Relaxed point defects in GeSi2O6 (C2/c)

Each is one defect in a periodic cell, named by the atoms that it adds and removes. Nearby atoms may have rearranged, and its site needn't be the most stable one. Unless it was free, the lattice is the bulk crystal's, which may come from another functional.

One O vacancy (Ge8O47Si16, charge +2), loosely relaxed in r2SCAN:
71
Lattice="-0.1047 5.3562 -8.9761 -0.1047 -5.3562 -8.9761 -10.4563 0 0.1732" pbc="T T T"
O -2.511 -1.16 -15.965
O -8.344 0.16 -15.637
O -4.958 -0.162 -15.493
Si -5.329 0.833 -14.307
Si -8.395 0.533 -14.102
O -8.516 2.108 -13.847
O -6.723 0.111 -13.482
O -1.562 -1.11 -13.319
O -9.456 -0.305 -13.283
O -4.118 0.973 -13.278
O -2.127 3.035 -12.67
O -7.368 -2.277 -12.62
Si -0.183 -0.907 -12.515
Ge -8.736 -3.305 -12.169
Si -6.716 -0.92 -12.076
Ge -3.511 2.127 -12.091
O -10.108 -2.3 -11.699
O -4.839 3.21 -11.739
O -5.22 -1.129 -11.53
O -0.488 0.134 -11.32
O -7.626 -0.134 -11.021
O -2.963 1.131 -10.74
O -3.416 -3.088 -10.578
O -8.514 2.25 -10.372
Si -1.476 0.758 -10.221
Si -6.784 -4.482 -10.147
Ge -4.806 -2.127 -10.125
Si -2.699 -4.429 -10.007
Ge -9.948 3.131 -9.863
Si -7.798 0.919 -9.797
O -6.217 -3.04 -9.631
O -1.2 -3.886 -9.538
O -0.774 2.021 -9.508
O -6.332 1.243 -9.19
O -1.732 -0.519 -9.122
O -6.992 5.201 -8.929
O -3.559 -5.036 -8.785
O -4.351 -1.102 -8.762
O -8.762 0.252 -8.683
Ge -0.948 -2.44 -8.63
O -9.484 4.195 -8.547
O -9.732 -2.156 -8.202
O -4.547 3.244 -8.247
Si -2.973 -0.853 -7.983
Si -8.026 4.495 -7.907
Ge -5.917 2.239 -7.799
Si -3.842 4.57 -7.64
O -2.242 -2.23 -7.453
Si -9.057 -0.807 -7.521
O -7.354 3.138 -7.336
O -3.106 0.255 -6.853
O -7.67 -1.227 -6.821
O -10.166 -0.253 -6.499
O -5.514 1.239 -6.411
O -0.647 2.119 -6.034
O -5.801 -3.121 -5.858
Si -4.092 0.906 -5.71
Ge -1.982 3.175 -5.631
Ge -7.172 -2.096 -5.402
Si -10.47 0.754 -5.27
O -3.393 2.249 -5.136
O -9.04 1.06 -4.565
O -4.324 -0.164 -4.523
O -1.033 0.037 -4.416
O -6.775 -1.057 -4.074
Si -5.322 -0.768 -3.395
Si -1.328 -0.942 -3.171
O -10.389 -1.276 -2.249
O -5.581 0.298 -2.215
O -2.35 -0.197 -2.147
O -8.143 1.072 -1.84

One O vacancy (Ge8O47Si16), relaxed in r2SCAN:
71
Lattice="-0.1047 5.3562 -8.9761 -0.1047 -5.3562 -8.9761 -10.4563 0 0.1732" pbc="T T T"
O -2.547 -1.184 -15.841
O -8.569 0.201 -15.739
O -4.99 -0.181 -15.492
Si -9.633 1 -14.825
Si -5.263 0.88 -14.315
O -10.237 0.032 -13.704
O -3.833 1.307 -13.678
O -6.202 0.218 -13.182
O -1.854 -1.332 -13.057
O -7.124 -2.194 -12.698
Si -0.403 -0.77 -12.608
Ge -8.584 -3.069 -12.264
Ge -3.434 2.247 -12.249
O -9.918 -1.984 -11.95
Si -6.454 -0.874 -12.028
O -4.844 3.181 -11.773
O -0.602 0.241 -11.378
O -5.037 -1.23 -11.329
O -7.505 -0.258 -10.963
O -3.029 1.215 -10.889
O -8.233 -4.015 -10.828
O -8.511 2.146 -10.486
O -3.19 -3.187 -10.432
Si -6.811 -4.464 -10.178
Si -1.588 0.836 -10.24
Ge -4.61 -2.262 -9.972
Ge -9.91 3.078 -9.977
Si -2.503 -4.517 -9.797
Si -7.805 0.842 -9.826
O -0.872 2.17 -9.656
O -6.042 -3.187 -9.548
O -6.385 1.253 -9.16
O -1.1 -4.213 -9.06
O -1.813 -0.236 -9.063
O -7.115 5.177 -9.011
O -3.579 -5.17 -8.777
O -8.835 0.25 -8.734
O -4.178 -1.334 -8.551
O -9.494 4.045 -8.578
O -9.799 -2.147 -8.176
O -4.54 3.161 -8.168
Si -2.727 -0.944 -7.924
Si -8.087 4.49 -7.922
Ge -5.959 2.213 -7.759
Ge -0.558 -3.268 -7.649
Si -9.114 -0.824 -7.565
Si -3.864 4.511 -7.578
O -1.978 -2.234 -7.298
O -7.325 3.214 -7.272
O -7.671 -1.158 -6.883
O -3.045 0.134 -6.758
O -10.109 -0.164 -6.467
O -5.548 1.119 -6.456
O -5.935 -3.198 -5.961
O -0.64 2.206 -5.992
Si -4.13 0.771 -5.747
Ge -7.304 -2.196 -5.525
Ge -2.084 3.09 -5.528
Si -10.376 0.864 -5.261
O -8.784 -3.095 -5.153
O -3.495 2.131 -5.135
O -4.44 -0.274 -4.56
O -8.932 1.23 -4.61
O -0.911 0.198 -4.344
O -6.887 -1.267 -4.101
O -1.913 -2.175 -3.732
Si -5.452 -0.872 -3.452
Si -1.177 -0.851 -3.151
O -10.186 -1.246 -2.362
O -5.74 0.225 -2.312
O -2.128 -0.197 -2.028

One O vacancy (Ge8O47Si16, charge +1, atomic moments summing to 0.7 μB), loosely relaxed in r2SCAN:
71
Lattice="-0.1047 5.3562 -8.9761 -0.1047 -5.3562 -8.9761 -10.4563 0 0.1732" pbc="T T T"
O -2.548 -1.154 -15.924
O -8.332 0.125 -15.597
O -5.022 -0.219 -15.502
Si -5.346 0.82 -14.34
Si -8.395 0.526 -14.068
O -8.509 2.104 -13.832
O -6.71 0.111 -13.456
O -4.089 1.001 -13.38
O -1.556 -1.155 -13.277
O -9.473 -0.289 -13.246
O -7.353 -2.278 -12.61
Si -0.205 -0.854 -12.45
Ge -3.498 2.192 -12.215
Ge -8.739 -3.258 -12.115
Si -6.667 -0.939 -12.056
O -4.881 3.184 -11.802
O -10.076 -2.223 -11.604
O -5.164 -1.192 -11.553
O -0.547 0.241 -11.32
O -7.587 -0.159 -11.009
O -2.997 1.248 -10.839
O -8.233 -4.216 -10.745
O -3.318 -3.197 -10.54
O -8.528 2.204 -10.371
Si -1.525 0.953 -10.231
Si -6.754 -4.446 -10.108
Ge -4.675 -2.157 -10.127
Si -2.66 -4.584 -9.951
Ge -9.897 3.24 -9.971
Si -7.857 0.857 -9.768
O -0.841 2.302 -9.671
O -6.123 -3.026 -9.629
O -1.173 -4.284 -9.361
O -6.409 1.166 -9.113
Ge -0.817 -2.571 -8.985
O -1.762 -0.035 -8.99
O -6.936 5.244 -8.878
O -3.666 -5.165 -8.826
O -4.242 -1.058 -8.837
O -8.859 0.136 -8.727
O -9.406 4.256 -8.63
O -4.552 3.137 -8.193
O -9.68 -2.344 -8.027
Si -2.838 -0.81 -8.043
Si -7.989 4.509 -7.897
Ge -5.946 2.166 -7.751
O -2.093 -2.213 -7.728
Si -3.884 4.499 -7.626
Si -9.101 -0.916 -7.519
O -7.355 3.13 -7.332
O -7.654 -1.191 -6.828
O -3.118 0.106 -6.756
O -10.114 -0.257 -6.45
O -5.519 1.189 -6.362
O -0.621 2.147 -6.087
O -5.837 -3.145 -5.896
Si -4.075 0.854 -5.694
Ge -1.97 3.163 -5.621
Ge -7.186 -2.093 -5.429
Si -10.459 0.786 -5.281
O -3.376 2.217 -5.154
O -4.329 -0.151 -4.462
O -9.064 1.121 -4.511
O -1.074 0.149 -4.422
O -6.802 -1.051 -4.095
O -1.995 -2.278 -3.831
Si -5.36 -0.77 -3.394
Si -1.316 -0.916 -3.235
O -10.307 -1.201 -2.403
O -2.373 -0.319 -2.157
O -5.623 0.276 -2.206
